Relaxed structures from a DFT study of these cases:
- cleavage on the (100) plane of ZrN (Fm-3m)
- the (100) surface of ZrN (Fm-3m); cut between atomic planes 2.29 Å apart, with Zr and N outermost on both sides

They can include metastable forms, forms that only their symmetry keeps from distorting, and reference structures, such as a clean host or a free molecule. Many lattices were held, and may come from another functional. Learned potentials proposed many of the starting structures, and made any amorphous part.

The crystal (ZrN), relaxed in r2SCAN with the lattice free:
{"group": "Fm-3m", "cell": {"a": 4.586}, "sites": [["N", "4b", 0, 0, 0.5], ["Zr", "4a", 0, 0, 0]]}

A slab (7 N and 7 Zr atoms), relaxed in r2SCAN with the first 2 atoms held:
14
Lattice="3.2428 0 0 0 3.2428 0 0 0 26.3" pbc="T T F"
N 0 0 13.129
Zr 1.621 1.622 13.129
N 1.621 1.622 6.208
Zr 0 0 6.373
N 0 0 8.525
Zr 1.621 1.622 8.569
Zr 0 0 10.818
N 1.621 1.622 10.863
Zr 0 0 15.44
N 1.621 1.622 15.395
N 0 0 17.733
Zr 1.621 1.622 17.69
Zr 0 0 19.885
N 1.621 1.622 20.05

The crystal (ZrN), relaxed in PBEsol with the lattice free:
{"group": "Fm-3m", "cell": {"a": 4.553}, "sites": [["N", "4b", 0, 0, 0.5], ["Zr", "4a", 0, 0, 0]]}

The crystal (ZrN), relaxed in RPBE with the lattice free:
{"group": "Fm-3m", "cell": {"a": 4.619}, "sites": [["N", "4b", 0, 0, 0.5], ["Zr", "4a", 0, 0, 0]]}
